Relaxed structures: P-3m1 MgI2(0001) on P63/mmc WS2(0001)

4 cells of MgI2(0001) on 7 of WS2(0001), with [1-210] along [5-4-10]; the film is strained by +0.8% and +0.8% in the plane and −0.2% along its normal. The learned potential PET-MAD placed the film on the substrate, for up to three pairs of terminations. DFT then relaxed up to 6 Å on each side of the interface, with the rest of the substrate held and the rest of the film rigid, and the same atoms of each slab alone.

The interface (24 I, 12 Mg, 56 S and 28 W atoms), relaxed in r2SCAN+rVV10:
120
Lattice="-1.5837 8.2292 0 -6.3348 -5.4861 0 0 0 56" pbc="T T F"
S -6.334 -1.83 6.913
S -3.166 -1.83 6.913
S -4.75 0.913 6.913
S -1.583 0.913 6.913
S -6.334 3.656 6.913
S -3.166 3.656 6.913
S -1.583 6.4 6.913
W -6.335 -3.659 8.475
W -4.752 -0.916 8.475
W -1.584 -0.916 8.475
W -6.335 1.827 8.475
W -3.168 1.827 8.475
W -4.752 4.57 8.475
W -1.584 4.57 8.475
S -6.335 -1.829 10.037
S -3.167 -1.829 10.037
S -4.751 0.914 10.037
S -1.584 0.914 10.037
S -6.335 3.657 10.037
S -3.167 3.657 10.037
S -1.584 6.4 10.037
S -6.335 -3.657 13.09
S -4.751 -0.914 13.09
S -1.584 -0.914 13.09
S -6.335 1.829 13.09
S -3.167 1.829 13.09
S -4.751 4.572 13.09
S -1.584 4.572 13.09
W -6.335 -1.829 14.652
W -3.167 -1.829 14.652
W -4.751 0.914 14.652
W -1.584 0.914 14.652
W -6.335 3.657 14.652
W -3.167 3.657 14.652
W -1.584 6.401 14.652
S -6.335 -3.657 16.213
S -4.751 -0.914 16.213
S -1.584 -0.914 16.213
S -6.335 1.829 16.213
S -3.167 1.829 16.213
S -4.751 4.572 16.213
S -1.584 4.572 16.213
S -6.335 -1.829 19.299
S -3.167 -1.829 19.299
S -4.751 0.914 19.299
S -1.584 0.914 19.299
S -6.335 3.657 19.299
S -3.167 3.657 19.299
S -1.584 6.401 19.299
W -6.335 -3.657 20.861
W -4.751 -0.914 20.861
W -1.584 -0.914 20.861
W -6.335 1.829 20.861
W -3.167 1.829 20.861
W -4.751 4.572 20.861
W -1.584 4.572 20.861
S -6.335 -1.829 22.423
S -3.167 -1.829 22.423
S -4.751 0.914 22.423
S -1.584 0.914 22.423
S -6.335 3.657 22.423
S -3.167 3.657 22.423
S -1.584 6.401 22.423
S -6.327 -3.656 25.472
S -4.745 -0.912 25.471
S -1.576 -0.911 25.468
S -6.324 1.83 25.471
S -3.16 1.826 25.471
S -4.745 4.571 25.467
S -1.572 4.573 25.467
W -6.327 -1.829 27.037
W -3.162 -1.829 27.03
W -4.743 0.914 27.039
W -1.576 0.916 27.037
W -6.328 3.657 27.036
W -3.157 3.657 27.028
W -1.576 6.403 27.031
S -6.327 -3.656 28.604
S -4.742 -0.916 28.602
S -1.582 -0.917 28.592
S -6.329 1.831 28.601
S -3.157 1.834 28.6
S -4.737 4.57 28.588
S -1.579 4.58 28.59
I -3.839 -3.181 32.172
I -0.643 -0.452 32.168
I -4.619 0.92 32.155
I -1.453 3.643 32.169
Mg -6.201 -3.653 33.82
Mg -3.033 -0.904 33.808
Mg -6.988 0.459 33.806
Mg -3.828 3.206 33.806
I -5.41 -1.363 35.462
I -2.243 1.372 35.461
I -6.194 2.745 35.46
I -3.03 5.49 35.452
I -3.81 -3.198 38.967
I -0.643 -0.455 38.967
I -4.602 0.916 38.967
I -1.434 3.659 38.967
Mg -6.186 -3.655 40.623
Mg -3.019 -0.912 40.623
Mg -6.978 0.459 40.623
Mg -3.811 3.202 40.623
I -5.394 -1.37 42.277
I -2.227 1.373 42.277
I -6.186 2.744 42.277
I -3.019 5.487 42.277
I -3.808 -3.205 45.796
I -0.641 -0.462 45.796
I -4.6 0.91 45.796
I -1.433 3.653 45.796
Mg -6.183 -3.663 47.446
Mg -3.016 -0.92 47.446
Mg -6.975 0.451 47.446
Mg -3.808 3.194 47.446
I -5.392 -1.376 49.087
I -2.224 1.367 49.087
I -6.184 2.739 49.087
I -3.016 5.482 49.087

The strained slab of P-3m1 MgI2(0001) alone (24 I and 12 Mg atoms), relaxed in r2SCAN+rVV10:
36
Lattice="-1.5837 8.2292 0 -6.3348 -5.4861 0 0 0 30.24" pbc="T T F"
I -3.813 -3.199 6.654
I -0.644 -0.455 6.652
I -4.607 0.913 6.652
I -1.436 3.658 6.655
Mg -6.188 -3.655 8.301
Mg -3.018 -0.911 8.299
Mg -6.981 0.461 8.299
Mg -3.812 3.201 8.298
I -5.394 -1.368 9.949
I -3.02 5.486 9.949
I -2.226 1.373 9.951
I -6.186 2.744 9.95
I -3.81 -3.198 13.469
I -0.643 -0.455 13.469
I -4.602 0.916 13.469
I -1.434 3.659 13.469
Mg -6.186 -3.655 15.124
Mg -3.019 -0.912 15.124
Mg -6.978 0.459 15.124
Mg -3.811 3.202 15.124
I -5.394 -1.37 16.779
I -2.227 1.373 16.779
I -6.186 2.744 16.779
I -3.019 5.487 16.779
I -3.808 -3.205 20.297
I -0.641 -0.462 20.297
I -4.6 0.91 20.297
I -1.433 3.653 20.297
Mg -6.183 -3.663 21.947
Mg -3.016 -0.92 21.947
Mg -6.975 0.451 21.947
Mg -3.808 3.194 21.947
I -5.392 -1.376 23.588
I -2.224 1.367 23.588
I -6.184 2.739 23.588
I -3.016 5.482 23.588
